Relaxed structures from a DFT study of F on O's site in amorphous In-Ga-Zn oxide (In:Ga:Zn = 10:1:1)

They can include metastable forms and reference structures, such as a clean host or a free molecule. Learned potentials proposed many of the starting structures, and made any amorphous part.

A periodic cell (FGa6In60O104Zn6, charge +1), relaxed in r2SCAN:
177
Lattice="13.3499 0 0 0 13.3499 0 0 0 13.3499" pbc="T T T"
O 3.592 3.531 0.133
O 7.36 3.67 0.112
O 10.999 8.701 0.119
F 12.182 11.343 0.257
In 10.55 12.935 0.268
O 9.504 5.947 0.437
Zn 0.613 0.548 0.639
In 7.579 1.532 0.589
O 6.17 9.738 0.636
O 0.372 4.13 0.689
In 4.011 1.491 0.914
In 2.237 5.046 0.973
O 0.794 9.178 1.035
O 4.001 12.626 1.037
In 12.197 2.749 1.05
O 1.442 12.264 1.284
O 5.655 5.41 1.446
In 12.752 7.544 1.397
O 8.594 10.412 1.574
In 5.681 11.629 1.649
O 4.255 7.948 1.711
Zn 0.192 10.897 1.758
O 7.22 13.103 1.76
In 10.242 9.402 1.985
O 5.437 2.383 2.223
Ga 9.64 6.113 2.23
O 1.214 6.705 2.203
In 2.399 8.581 2.236
O 13.189 1.347 2.325
O 10.348 12.832 2.281
In 6.903 4.12 2.375
In 7.126 8.931 2.415
O 10.969 3.461 2.525
O 7.99 2.278 2.601
O 11.463 6.271 2.626
O 2.845 1.537 2.698
O 9.013 7.812 2.682
O 3.179 4.926 2.891
O 12 8.985 2.97
In 8.584 11.952 3.048
In 2.844 12.545 3.003
In 4.763 6.401 3.084
O 2.892 10.363 3.311
O 8.623 5.06 3.364
O 6.651 10.715 3.392
O 12.912 11.769 3.401
In 11.862 0.24 3.537
In 6.435 0.967 3.519
O 4.93 12.749 3.54
In 4.048 3.123 3.683
O 0.667 3.921 3.71
O 6.437 7.436 3.663
In 9.543 2.791 3.87
In 12.122 4.602 3.9
In 1.222 1.936 3.994
O 5.614 4.588 4.132
In 1.677 5.816 4.144
O 3.035 7.675 4.162
Zn 11.659 7.442 4.289
O 9.812 10.646 4.304
In 11.849 10.547 4.621
O 10.309 1.001 4.697
O 7.67 12.98 4.718
In 8.079 6.786 4.812
Ga 3.317 9.373 4.854
O 2.133 13.316 4.876
O 13.044 6.21 5.007
O 5.371 1.939 5.064
O 13.001 1.167 5.192
In 5.887 11.725 5.174
O 2.781 2.632 5.366
O 10.909 3.747 5.398
O 8.156 2.76 5.499
O 10.121 6.741 5.465
O 7.869 8.686 5.668
O 12.027 8.767 5.78
O 4.767 9.998 5.808
In 6.301 3.638 5.885
Zn 3.859 0.979 5.987
O 2.179 5.451 6.108
In 8.997 0.509 6.241
O 2.184 10.012 6.162
In 8.964 10.399 6.242
In 0.714 12.966 6.348
O 7.424 5.44 6.416
O 12.766 11.332 6.392
O 4.617 12.673 6.557
In 11.896 2.205 6.712
In 9.273 4.079 6.706
Ga 10.776 7.755 6.841
In 0.387 9.399 6.836
In 6.276 8.927 6.935
In 0.307 5.764 7.026
O 7.028 10.941 7.009
O 9.998 12.062 7.034
In 2.905 3.787 7.11
O 4.711 7.574 7.14
In 3.543 11.109 7.426
O 9.942 2.12 7.525
O 13.145 3.748 7.482
O 4.98 4.224 7.451
O 7.593 0.415 7.709
O 1.077 7.622 7.737
O 9.923 9.124 7.661
O 12.739 0.537 7.799
O 3.757 1.888 7.962
In 5.877 6.055 7.964
O 11.887 6.824 7.997
O 1.892 12.349 8.087
In 11.593 11.666 8.362
O 9.432 5.016 8.475
In 3.012 7.794 8.526
O 7.215 8.144 8.726
O 13.033 9.891 8.701
In 6.699 12.223 8.72
O 7.219 3.072 8.769
O 2.12 4.76 8.798
O 2.902 9.831 9.117
In 3.153 0.252 9.25
In 8.562 1.49 9.242
In 5.197 2.889 9.249
O 4.679 11.902 9.188
In 0.474 3.64 9.499
In 8.998 9.211 9.532
Ga 13.231 0.741 9.599
In 10.814 5.909 9.637
O 4.369 6.74 9.677
In 13.05 7.959 9.69
Ga 8.207 4.423 9.751
O 6.736 5.471 9.773
O 1.562 1.558 9.889
In 1.075 10.968 9.944
O 10.555 10.667 9.962
O 12.847 12.366 10.047
O 10.126 0.401 10.131
O 12.357 2.268 10.145
O 7.801 10.941 10.082
O 12.669 5.36 10.237
O 7.141 0.288 10.367
O 1.617 7.387 10.382
O 10.955 7.903 10.495
O 4.396 1.239 10.623
In 6.433 7.386 10.569
Zn 9.296 12.137 10.648
In 2.906 5.615 10.724
O 9.047 3.068 10.784
O 4.367 3.951 10.919
In 4.115 10.596 10.873
O 9.267 5.697 11.098
O 2.521 12.022 11.084
O 5.557 9.15 11.269
O 0.057 9.572 11.32
O 1.459 4.105 11.388
Ga 5.741 0.237 11.521
In 10.832 1.858 11.48
O 8.275 8.567 11.499
In 2.8 2.498 11.624
In 11.449 10.166 11.851
In 7.148 10.334 12.11
O 5.586 11.824 12.058
In 13.018 4.943 12.258
In 9.798 7.399 12.306
O 5.841 6.561 12.358
In 1.445 8.241 12.363
O 9.754 11.44 12.43
O 3.124 9.48 12.502
In 9.194 4.21 12.643
O 11.261 3.684 12.665
O 2.834 6.452 12.801
O 13.13 6.922 12.816
In 5.39 4.594 12.879
O 2.278 1.032 13.01
O 5.754 1.323 12.987
Zn 2.626 12.298 13.01
O 12.17 0.947 13.126
O 9.447 1.325 13.102
In 4.671 8.135 13.07

A periodic cell (FGa6In60O104Zn6, charge +1), relaxed in HSE06:
177
Lattice="13.3499 0 0 0 13.3499 0 0 0 13.3499" pbc="T T T"
O 3.598 3.521 0.124
O 7.363 3.667 0.098
O 10.983 8.703 0.067
F 12.214 11.336 0.316
In 10.582 12.978 0.302
O 9.506 5.957 0.411
In 7.588 1.537 0.6
O 6.194 9.776 0.643
Zn 0.637 0.559 0.667
O 0.379 4.129 0.685
In 4.027 1.486 0.918
In 2.243 5.033 0.968
In 12.201 2.759 1.057
O 0.808 9.162 1.067
O 4.029 12.622 1.055
O 1.468 12.27 1.317
O 5.658 5.393 1.428
In 12.784 7.526 1.434
O 8.635 10.455 1.619
O 4.243 7.934 1.676
In 5.71 11.646 1.677
Zn 0.22 10.9 1.791
O 7.235 13.12 1.79
In 10.264 9.402 1.917
O 5.446 2.378 2.224
Ga 9.632 6.14 2.204
O 1.234 6.697 2.221
In 2.415 8.573 2.25
O 13.193 1.359 2.328
O 10.35 12.884 2.3
In 6.91 4.128 2.367
In 7.161 8.965 2.408
O 10.985 3.434 2.549
O 7.99 2.3 2.609
O 11.457 6.266 2.614
O 9.028 7.845 2.622
O 2.857 1.548 2.699
O 3.187 4.927 2.878
In 4.783 6.408 3.05
O 11.977 8.985 2.959
In 2.867 12.544 3.016
In 8.611 11.975 3.079
O 8.612 5.099 3.337
O 2.896 10.352 3.324
O 6.663 10.723 3.403
O 12.88 11.767 3.423
In 11.873 0.257 3.545
In 6.444 0.973 3.526
O 6.465 7.44 3.611
O 4.943 12.752 3.553
In 4.056 3.125 3.667
O 0.661 3.92 3.727
In 9.548 2.774 3.878
In 12.12 4.604 3.894
In 1.233 1.94 3.989
O 5.612 4.599 4.105
In 1.688 5.797 4.141
O 3.072 7.668 4.154
Zn 11.641 7.449 4.283
O 9.81 10.692 4.367
In 11.835 10.55 4.639
O 10.303 0.993 4.708
O 7.673 12.992 4.734
In 8.065 6.792 4.814
Ga 3.339 9.363 4.858
O 2.109 13.318 4.86
O 5.383 1.962 5.048
O 13.041 6.214 4.985
O 12.995 1.191 5.165
In 5.899 11.727 5.18
O 2.795 2.639 5.356
O 10.9 3.763 5.391
O 8.154 2.8 5.489
O 10.107 6.8 5.453
O 7.85 8.675 5.693
In 6.302 3.666 5.848
O 12.045 8.779 5.785
O 4.779 10.002 5.816
Zn 3.885 0.994 5.987
O 2.154 5.432 6.105
O 2.207 9.98 6.174
In 9.036 0.474 6.267
In 8.946 10.388 6.259
In 0.707 12.987 6.344
O 7.402 5.457 6.407
O 12.783 11.333 6.41
O 4.612 12.666 6.533
In 11.912 2.243 6.696
In 9.275 4.047 6.715
Ga 10.781 7.775 6.843
In 0.408 9.39 6.828
In 0.286 5.778 6.997
In 6.272 8.937 6.958
O 7.029 10.944 7.027
In 2.907 3.783 7.101
O 10.014 12.028 7.064
O 4.714 7.59 7.174
O 4.981 4.204 7.426
In 3.541 11.119 7.415
O 9.956 2.107 7.509
O 13.09 3.81 7.505
O 7.638 0.386 7.729
O 1.084 7.608 7.723
O 9.925 9.136 7.677
O 12.864 0.68 7.755
In 5.84 6.035 7.934
O 3.76 1.881 7.966
O 11.88 6.828 7.993
O 1.907 12.35 8.074
In 11.576 11.526 8.357
O 9.429 4.992 8.465
In 2.994 7.8 8.539
O 13.041 9.852 8.692
In 6.696 12.224 8.739
O 7.194 3.06 8.821
O 2.133 4.687 8.809
O 7.202 8.215 8.757
O 2.881 9.83 9.111
In 3.144 0.254 9.243
O 4.669 11.889 9.168
In 8.545 1.488 9.264
In 5.176 2.875 9.251
In 0.452 3.637 9.499
In 8.97 9.224 9.544
Ga 13.236 0.744 9.567
In 10.809 5.884 9.623
Ga 8.197 4.428 9.748
O 6.749 5.51 9.711
O 4.327 6.72 9.67
In 13.024 7.948 9.689
O 1.567 1.536 9.916
In 1.065 10.963 9.933
O 12.834 12.352 9.931
O 10.55 10.621 9.993
O 7.805 10.964 10.124
O 10.091 0.426 10.17
O 12.369 2.248 10.169
O 7.093 0.302 10.348
O 12.637 5.322 10.257
O 1.571 7.363 10.381
In 6.403 7.38 10.546
O 10.96 7.85 10.482
O 4.371 1.232 10.628
In 2.888 5.587 10.714
Zn 9.328 12.13 10.683
O 9.053 3.08 10.784
O 4.365 3.937 10.916
In 4.077 10.584 10.856
O 9.252 5.69 11.081
O 2.492 11.992 11.095
O 5.505 9.12 11.26
O 0.047 9.581 11.315
O 1.448 4.094 11.387
Ga 5.716 0.232 11.518
In 10.831 1.872 11.49
O 8.252 8.566 11.496
In 2.785 2.489 11.623
In 11.47 10.186 11.886
O 5.535 11.81 12.005
In 7.061 10.304 12.079
In 13.016 4.942 12.266
O 5.804 6.537 12.321
In 9.783 7.397 12.273
In 1.415 8.226 12.355
O 9.869 11.493 12.449
O 3.099 9.431 12.47
In 9.191 4.218 12.633
O 11.256 3.69 12.681
O 2.816 6.427 12.787
In 5.387 4.577 12.874
O 13.137 6.911 12.856
O 2.301 1.03 13.022
O 5.771 1.287 13.002
In 4.617 8.079 13.037
Zn 2.643 12.306 13.026
O 12.182 0.97 13.141
O 9.45 1.337 13.119

A periodic cell (FGa6In60O104Zn6, charge -1), relaxed in r2SCAN:
177
Lattice="13.3499 0 0 0 13.3499 0 0 0 13.3499" pbc="T T T"
O 3.609 3.541 0.131
O 7.335 3.631 0.088
In 10.421 12.756 0.183
O 9.348 5.925 0.466
O 10.956 8.298 0.474
Zn 0.608 0.539 0.6
In 7.63 1.466 0.564
O 0.383 4.105 0.69
O 6.138 9.743 0.703
In 4.026 1.486 0.907
In 12.188 2.702 1.028
In 2.232 5.061 0.962
O 0.773 9.176 1.036
O 3.965 12.613 1.05
F 11.595 10.94 1.22
O 1.383 12.22 1.212
O 5.681 5.423 1.441
In 12.718 7.51 1.388
O 4.18 7.897 1.694
O 8.619 10.342 1.657
In 5.65 11.621 1.686
Zn 0.145 10.89 1.817
O 7.167 13.104 1.79
In 10.305 9.375 2.114
O 5.418 2.398 2.228
Ga 9.644 6.123 2.229
O 1.184 6.68 2.201
In 2.35 8.566 2.244
O 10.211 13.071 2.224
O 13.213 1.322 2.331
In 6.92 4.108 2.342
O 11.005 3.399 2.537
In 7.161 8.945 2.465
O 7.984 2.268 2.586
O 2.843 1.531 2.686
O 11.454 6.215 2.682
O 3.182 4.943 2.884
O 9.02 7.771 2.87
In 8.593 11.972 3.022
In 2.81 12.55 2.979
In 4.774 6.4 3.071
O 12.081 8.918 3.13
O 2.887 10.378 3.274
O 8.633 5.029 3.367
O 6.648 10.728 3.425
In 11.818 0.243 3.489
In 6.421 0.978 3.507
O 12.972 11.833 3.515
O 4.901 12.759 3.546
In 4.043 3.138 3.68
O 0.696 3.911 3.707
O 6.403 7.467 3.698
In 9.537 2.795 3.853
In 12.144 4.57 3.892
In 1.219 1.922 3.989
O 5.617 4.596 4.119
In 1.671 5.82 4.149
O 2.97 7.713 4.176
O 9.852 10.684 4.295
Zn 11.668 7.391 4.365
In 11.888 10.522 4.633
O 10.348 1.04 4.738
O 7.671 13.009 4.699
In 8.109 6.805 4.793
Ga 3.269 9.414 4.843
O 2.146 13.315 4.871
O 13.059 6.17 5.05
O 5.385 1.966 5.066
O 13.014 1.163 5.211
In 5.89 11.737 5.162
O 2.788 2.63 5.364
O 10.924 3.748 5.389
O 8.171 2.795 5.504
O 10.12 6.678 5.587
O 7.891 8.7 5.665
O 4.733 10.007 5.806
In 6.313 3.677 5.883
O 11.995 8.76 5.851
Zn 3.866 0.997 5.967
O 2.21 5.432 6.093
O 2.121 10.132 6.104
In 8.962 0.562 6.215
In 8.978 10.408 6.233
In 0.698 12.93 6.302
O 7.438 5.466 6.409
O 12.732 11.329 6.425
O 4.635 12.705 6.543
In 11.879 2.189 6.694
In 9.305 4.168 6.671
In 0.381 9.386 6.844
Ga 10.777 7.755 6.92
In 6.283 8.931 6.922
O 7.016 10.954 6.945
O 9.947 12.108 6.992
In 2.94 3.798 7.113
In 0.353 5.76 7.068
O 4.731 7.564 7.117
In 3.559 11.134 7.383
O 9.94 2.162 7.522
O 13.147 3.722 7.479
O 5.008 4.272 7.469
O 1.161 7.636 7.636
O 7.567 0.471 7.692
O 9.917 9.152 7.701
O 12.686 0.462 7.821
O 3.779 1.917 7.962
In 5.942 6.107 8.015
O 11.946 6.846 8.046
O 1.901 12.367 8.071
In 11.546 11.76 8.313
O 9.429 5.043 8.48
In 3.037 7.777 8.49
O 7.195 8.078 8.696
O 13.034 9.918 8.702
In 6.711 12.232 8.662
O 7.232 3.106 8.783
O 2.087 4.802 8.77
O 2.974 9.83 9.056
O 4.689 11.931 9.146
In 3.191 0.266 9.246
In 8.589 1.528 9.217
In 5.219 2.927 9.255
In 0.471 3.635 9.496
Ga 13.256 0.747 9.593
In 9.097 9.277 9.616
In 10.828 5.902 9.653
O 4.366 6.765 9.692
Ga 8.226 4.446 9.779
O 6.745 5.481 9.847
In 12.975 8.07 9.798
In 1.203 10.953 9.823
O 1.58 1.561 9.857
O 7.76 10.909 9.957
O 10.543 10.865 9.982
O 10.13 0.402 10.116
O 12.934 12.358 10.082
O 12.369 2.246 10.15
O 7.165 0.287 10.342
O 12.652 5.291 10.254
O 1.571 7.437 10.352
O 10.913 7.893 10.45
O 4.431 1.274 10.612
In 6.521 7.438 10.619
In 2.886 5.654 10.723
Zn 9.07 12.261 10.702
O 9.068 3.072 10.781
In 4.178 10.612 10.848
O 4.36 3.981 10.91
O 2.566 12.046 11.03
O 9.296 5.702 11.13
O 5.631 9.198 11.316
O 0.146 9.712 11.302
O 1.475 4.101 11.372
Ga 5.764 0.24 11.508
In 10.852 1.832 11.506
O 8.308 8.588 11.518
In 2.828 2.517 11.627
In 11.89 11.131 11.642
O 5.509 11.851 12.033
In 7.202 10.453 12.194
In 13.03 4.935 12.268
In 9.848 7.433 12.343
O 5.826 6.599 12.367
In 1.447 8.287 12.361
O 3.145 9.507 12.471
O 8.72 11.854 12.557
O 11.268 3.7 12.67
In 9.193 4.194 12.662
O 2.816 6.456 12.78
O 13.181 6.923 12.776
In 5.403 4.623 12.867
O 2.306 1.026 12.99
O 5.775 1.296 12.997
Zn 2.639 12.28 12.973
O 12.206 0.948 13.111
O 9.518 1.376 13.138
In 4.707 8.203 13.091

A periodic cell (FGa6In60O104Zn6, charge -1), relaxed in HSE06:
177
Lattice="13.3499 0 0 0 13.3499 0 0 0 13.3499" pbc="T T T"
O 3.621 3.543 0.122
O 7.336 3.631 0.074
In 10.406 12.738 0.178
O 9.323 5.926 0.462
O 10.94 8.247 0.482
Zn 0.617 0.557 0.617
In 7.63 1.475 0.575
O 0.395 4.094 0.677
O 6.148 9.757 0.716
In 4.036 1.492 0.91
In 2.23 5.059 0.956
In 12.195 2.716 1.05
O 0.781 9.158 1.05
O 3.984 12.615 1.064
F 11.618 10.89 1.18
O 1.393 12.233 1.224
O 5.69 5.413 1.427
In 12.72 7.501 1.392
O 4.149 7.871 1.665
O 8.634 10.35 1.714
In 5.67 11.638 1.703
Zn 0.152 10.894 1.818
O 7.183 13.112 1.81
In 10.313 9.363 2.087
O 5.422 2.395 2.23
Ga 9.643 6.135 2.22
O 1.176 6.671 2.21
O 10.233 13.026 2.216
In 6.924 4.112 2.334
In 2.345 8.554 2.258
O 13.212 1.327 2.351
In 7.175 8.966 2.486
O 7.981 2.283 2.59
O 11.018 3.374 2.571
O 2.847 1.547 2.684
O 11.453 6.199 2.679
O 3.181 4.947 2.872
O 9.024 7.778 2.865
In 4.783 6.399 3.038
In 2.824 12.553 2.979
O 12.054 8.916 3.137
In 8.609 11.983 3.052
O 2.88 10.377 3.272
O 8.625 5.042 3.35
O 6.635 10.737 3.431
In 11.815 0.248 3.486
In 6.424 0.983 3.511
O 12.924 11.823 3.516
O 4.906 12.769 3.553
In 4.042 3.14 3.667
O 0.681 3.902 3.722
O 6.415 7.457 3.662
In 9.53 2.794 3.865
In 12.136 4.567 3.912
In 1.221 1.919 3.997
O 5.608 4.604 4.093
In 1.665 5.806 4.14
O 2.964 7.724 4.173
Zn 11.67 7.389 4.367
O 9.839 10.707 4.351
In 11.867 10.519 4.646
O 10.317 1.021 4.71
O 7.663 13.015 4.708
In 8.118 6.818 4.788
Ga 3.261 9.425 4.843
O 2.1 13.316 4.837
O 5.402 1.995 5.051
O 13.058 6.159 5.054
O 13.002 1.177 5.221
In 5.887 11.74 5.163
O 2.805 2.629 5.363
O 10.909 3.747 5.399
O 8.166 2.816 5.507
O 10.126 6.724 5.578
O 7.864 8.701 5.664
In 6.316 3.713 5.848
O 4.722 10.016 5.812
O 12.017 8.772 5.864
Zn 3.903 1.026 5.976
O 2.198 5.396 6.071
O 2.121 10.149 6.104
In 8.983 0.531 6.226
In 8.963 10.392 6.258
In 0.69 12.935 6.295
O 7.448 5.475 6.398
O 12.742 11.33 6.43
O 4.618 12.706 6.517
In 11.888 2.203 6.707
In 9.298 4.133 6.691
In 0.401 9.382 6.845
Ga 10.803 7.76 6.925
In 6.266 8.937 6.918
O 7.006 10.954 6.946
O 9.954 12.085 7.007
In 2.966 3.808 7.107
In 0.372 5.761 7.067
O 4.732 7.565 7.128
In 3.55 11.152 7.375
O 9.946 2.139 7.512
O 13.108 3.747 7.499
O 5.031 4.281 7.457
O 1.214 7.63 7.566
O 7.607 0.449 7.71
O 9.888 9.12 7.709
O 12.694 0.469 7.818
O 3.799 1.937 7.971
In 5.959 6.12 8
O 11.966 6.865 8.066
O 1.914 12.391 8.064
In 11.565 11.759 8.3
O 9.443 5.02 8.484
In 3.038 7.791 8.485
O 7.147 8.075 8.686
O 13.069 9.912 8.699
In 6.719 12.227 8.668
O 7.228 3.092 8.834
O 2.07 4.777 8.755
O 2.978 9.841 9.05
O 4.692 11.94 9.128
In 3.202 0.28 9.238
In 8.589 1.523 9.238
In 5.217 2.948 9.259
In 0.453 3.629 9.499
Ga 13.272 0.743 9.585
In 10.833 5.902 9.646
In 9.114 9.29 9.629
O 4.326 6.76 9.691
Ga 8.232 4.448 9.787
O 6.759 5.501 9.827
In 12.94 8.12 9.834
In 1.214 10.952 9.832
O 1.592 1.554 9.852
O 7.776 10.905 9.942
O 10.571 10.864 9.963
O 10.118 0.419 10.15
O 12.951 12.352 10.058
O 12.384 2.221 10.174
O 7.164 0.271 10.343
O 12.61 5.23 10.28
O 1.515 7.438 10.337
O 10.907 7.883 10.459
O 4.433 1.28 10.611
In 6.496 7.444 10.605
In 2.858 5.65 10.708
Zn 9.072 12.26 10.713
O 9.08 3.08 10.792
In 4.176 10.614 10.835
O 4.355 3.986 10.903
O 2.572 12.031 11.034
O 9.307 5.701 11.124
O 5.634 9.21 11.313
O 0.137 9.736 11.314
O 1.47 4.089 11.357
Ga 5.762 0.242 11.504
In 10.863 1.833 11.533
O 8.304 8.576 11.495
In 2.833 2.525 11.626
In 11.894 11.185 11.63
O 5.502 11.848 12.003
In 7.188 10.454 12.176
In 13.029 4.927 12.275
O 5.787 6.612 12.348
In 9.825 7.424 12.339
In 1.44 8.266 12.355
O 3.144 9.464 12.428
O 8.728 11.79 12.554
O 11.254 3.701 12.702
In 9.191 4.205 12.655
O 2.766 6.421 12.757
O 13.18 6.911 12.789
In 5.395 4.637 12.862
O 2.328 1.038 12.993
O 5.787 1.268 13.01
Zn 2.651 12.305 12.98
O 12.216 0.988 13.134
O 9.498 1.326 13.129
In 4.721 8.233 13.094
